Relaxed structures from a DFT study of one Pd atom on free-standing pristine graphene

They can include metastable forms and reference structures, such as a clean host or a free molecule. Learned potentials proposed many of the starting structures, and made any amorphous part.

A slab (C72Pd), relaxed in r2SCAN+rVV10:
73
Lattice="14.7285 0 0 -7.3642 12.7552 0 0 0 14" pbc="T T F"
C 1.239 0.728 5.946
C 3.692 0.724 5.91
C 6.145 0.723 5.904
C 8.598 0.723 5.925
C 0.008 1.438 5.949
C 2.464 1.434 5.908
C 4.918 1.433 5.897
C 7.372 1.432 5.909
C 9.826 1.432 5.939
C 4.918 2.849 5.888
C 7.372 2.849 5.905
C 9.826 2.85 5.927
C 0.008 2.852 5.912
C 2.463 2.851 5.887
C 12.28 2.853 5.937
C -1.221 3.56 5.918
C 1.235 3.56 5.889
C 3.69 3.558 5.88
C 6.144 3.558 5.893
C 8.599 3.558 5.914
C 11.052 3.56 5.925
C -1.22 4.977 5.904
C 1.234 4.976 5.883
C 3.689 4.975 5.878
C 6.144 4.974 5.894
C 8.599 4.974 5.912
C 11.053 4.976 5.916
C -2.448 5.684 5.909
C 0.007 5.685 5.891
C 2.462 5.684 5.879
C 4.917 5.683 5.886
C 7.371 5.682 5.908
C 9.826 5.683 5.916
C -2.448 7.101 5.91
C 0.007 7.101 5.893
C 2.461 7.101 5.886
C 4.916 7.099 5.897
C 7.372 7.098 5.923
C 9.827 7.099 5.924
C -3.675 7.809 5.923
C -1.221 7.81 5.903
C 1.234 7.809 5.893
C 3.688 7.808 5.897
C 6.143 7.807 5.92
C 8.6 7.806 5.938
C -3.675 9.227 5.932
C -1.221 9.227 5.908
C 1.233 9.226 5.905
C 3.687 9.225 5.92
C -2.447 9.936 5.919
C 0.006 9.935 5.907
C 2.459 9.935 5.922
C -2.446 11.353 5.916
C 0.006 11.352 5.911
C 2.458 11.352 5.939
C -3.671 12.063 5.927
C -1.22 12.062 5.908
C 1.232 12.061 5.923
C 11.051 0.725 5.967
C 13.507 0.739 6.009
C 12.278 1.437 5.972
C 6.143 9.221 5.956
C 8.601 9.221 5.97
C -4.9 9.934 5.959
C 4.912 9.931 5.957
C 7.373 9.92 6.01
C 4.903 11.346 6.013
C -4.896 11.353 5.963
C -6.116 12.068 6.004
C 3.683 12.061 5.974
C 7.381 11.348 6.085
C 6.135 12.067 6.088
Pd 6.763 11.7 8.122

A slab (C72Pd), relaxed in r2SCAN+rVV10:
73
Lattice="14.7285 0 0 -7.3642 12.7552 0 0 0 14" pbc="T T F"
C 3.684 0.698 5.924
C 6.137 0.699 5.895
C 8.59 0.699 5.885
C 11.043 0.698 5.905
C 4.911 1.408 5.906
C 7.363 1.408 5.887
C 9.815 1.408 5.888
C 12.267 1.406 5.939
C 4.911 2.825 5.909
C 7.363 2.825 5.891
C 9.816 2.825 5.891
C 12.267 2.827 5.94
C 3.684 3.534 5.929
C 6.136 3.534 5.902
C 8.59 3.534 5.892
C 11.042 3.534 5.908
C 3.683 4.952 5.933
C 6.137 4.951 5.911
C 8.59 4.951 5.903
C 11.043 4.952 5.915
C -2.459 5.663 5.931
C 2.457 5.663 5.944
C 4.91 5.66 5.923
C 7.363 5.66 5.911
C 9.816 5.66 5.91
C -2.457 7.079 5.922
C -0.001 7.077 5.935
C 2.455 7.078 5.93
C 4.909 7.077 5.925
C 7.363 7.077 5.922
C 9.818 7.077 5.917
C -3.684 7.786 5.918
C -1.229 7.786 5.923
C 1.227 7.786 5.926
C 3.682 7.786 5.924
C 6.136 7.786 5.927
C 8.59 7.786 5.924
C -3.682 9.202 5.92
C -1.228 9.202 5.913
C 1.226 9.202 5.912
C 3.68 9.202 5.918
C 6.135 9.202 5.933
C 8.591 9.202 5.934
C -4.91 9.91 5.931
C -2.455 9.911 5.914
C -0.001 9.911 5.907
C 2.453 9.911 5.91
C 4.907 9.909 5.926
C 7.363 9.911 5.943
C -4.907 11.325 5.941
C -2.454 11.328 5.911
C -0.001 11.328 5.897
C 2.452 11.328 5.901
C 4.905 11.325 5.931
C -3.681 12.036 5.926
C -1.228 12.037 5.899
C 1.226 12.037 5.892
C 3.679 12.035 5.911
C 1.239 0.69 6.008
C 13.487 0.69 5.999
C 2.459 1.406 5.957
C 2.46 2.827 5.959
C -1.241 3.543 5.999
C 1.238 3.543 6.01
C -1.232 4.956 5.963
C 1.23 4.956 5.972
C -0.001 5.662 5.961
C 7.363 11.326 5.963
C -6.135 12.032 5.971
C 6.132 12.032 5.964
C -0.002 1.397 6.079
C -0.001 2.836 6.081
Pd -0.013 2.107 8.115
